Relaxed surfaces of RbHf3TiN5 (R-3m)

Miller indices refer to the conventional cell with roughly a = 3.2 Å, c = 86.2 Å. A slab's termination, or an adsorbate's site, needn't be the most stable one. Unless it was free, the lattice is the bulk crystal's, which may come from another functional.

A (0001) slab (12 Hf, 20 N, 4 Rb and 4 Ti atoms), relaxed in r2SCAN with the first 30 atoms held:
40
Lattice="3.2137 0 0 0 5.5663 0 0 0 44.5769" pbc="T T F"
N 0 0 12.647
N 1.607 2.783 12.647
Hf 1.607 0.928 14.072
Hf 0 3.711 14.072
N 0 1.855 15.054
N 1.607 4.639 15.054
Rb 0 0 17.344
Rb 1.607 2.783 17.344
N 1.607 0.928 19.644
N 0 3.711 19.644
Hf 0 1.855 20.627
Hf 1.607 4.639 20.627
N 0 0 22.064
N 1.607 2.783 22.064
Hf 1.607 0.928 23.399
Hf 0 3.711 23.399
N 0 1.855 24.616
N 1.607 4.639 24.616
Ti 0 0 25.838
Ti 1.607 2.783 25.838
N 1.607 0.928 26.985
N 0 3.711 26.985
Ti 0 1.855 28.133
Ti 1.607 4.639 28.133
N 0 0 29.355
N 1.607 2.783 29.355
Hf 1.607 0.928 30.572
Hf 0 3.711 30.572
N 0 1.855 31.906
N 1.607 4.639 31.906
Rb 0 5.496 8.164
N 1.607 0.905 10.227
N 0 3.733 10.27
Hf 0 1.869 11.163
Hf 1.607 4.627 11.242
Hf 1.607 2.793 33.356
Hf 0 5.557 33.429
N 1.607 0.949 34.335
N 0 3.691 34.292
Rb 0 1.925 36.544

A (0 1 -1 11) slab (24 Hf, 40 N, 8 Rb and 8 Ti atoms), relaxed in r2SCAN with the first 37 atoms held:
80
Lattice="3.2137 0 0 1.6069 30.4386 0 0 0 29.332" pbc="T T F"
N 1.607 0.055 12.401
Hf 1.607 11.233 12.44
N 1.607 22.692 12.579
Ti 1.607 29.031 12.866
N 3.214 9.996 12.985
Hf 3.214 21.027 12.971
Rb 1.607 7.528 13.091
N 3.214 5.05 13.194
N 3.214 27.639 13.355
N 1.607 19.79 13.516
Rb 3.214 17.312 13.619
Hf 1.607 3.813 13.739
N 1.607 14.844 13.725
Ti 1.607 26.247 13.844
N 3.214 2.148 14.131
Hf 3.214 13.607 14.27
N 3.214 24.785 14.309
Hf 1.607 0.58 14.557
N 1.607 11.953 14.666
Hf 1.607 23.327 14.775
N 1.607 29.56 15.023
Hf 3.214 10.3 15.062
N 3.214 21.759 15.201
Ti 3.214 28.098 15.488
N 1.607 9.063 15.607
Hf 1.607 20.094 15.593
Rb 3.214 6.595 15.713
N 1.607 4.117 15.816
N 1.607 26.706 15.977
N 3.214 18.857 16.138
Rb 1.607 16.378 16.241
N 3.214 13.911 16.347
Hf 3.214 2.88 16.361
Ti 3.214 25.314 16.466
N 1.607 1.215 16.753
Hf 1.607 12.674 16.892
N 1.607 23.852 16.931
N 3.214 6.342 7.706
Hf 1.607 5.367 8.31
N 3.214 3.626 8.989
Rb 3.214 8.393 9.334
Hf 1.607 2.301 9.508
Rb 1.607 17.406 9.682
N 3.214 0.79 9.899
N 1.607 5.895 10.399
Ti 3.214 29.808 10.539
N 1.607 28.405 10.85
Hf 3.214 4.77 11.047
N 3.214 15.578 11
N 1.607 3.013 11.496
Ti 3.214 27.103 11.462
Hf 1.607 14.498 11.664
N 1.607 25.617 11.737
Hf 3.214 1.471 12.025
N 3.214 12.754 12.079
Hf 3.214 24.231 12.261
Hf 1.607 30.116 17.073
N 3.214 10.983 17.288
Hf 3.214 22.432 17.31
N 3.214 28.726 17.593
Hf 1.607 9.18 17.735
N 1.607 20.905 17.826
Ti 1.607 27.24 17.87
N 3.214 7.993 18.294
Hf 3.214 19.109 18.277
N 3.214 25.932 18.484
Ti 1.607 24.531 18.796
N 1.607 17.99 18.866
N 1.607 12.865 18.962
Hf 3.214 11.521 19.308
Rb 1.607 5.377 19.403
N 3.214 23.094 19.426
N 1.607 10.109 19.791
Rb 3.214 15.249 19.78
Hf 1.607 21.554 19.829
N 3.214 20.239 20.32
Hf 3.214 8.41 20.406
N 1.607 7.416 21.002
Hf 1.607 18.409 20.973
N 3.214 17.447 21.55
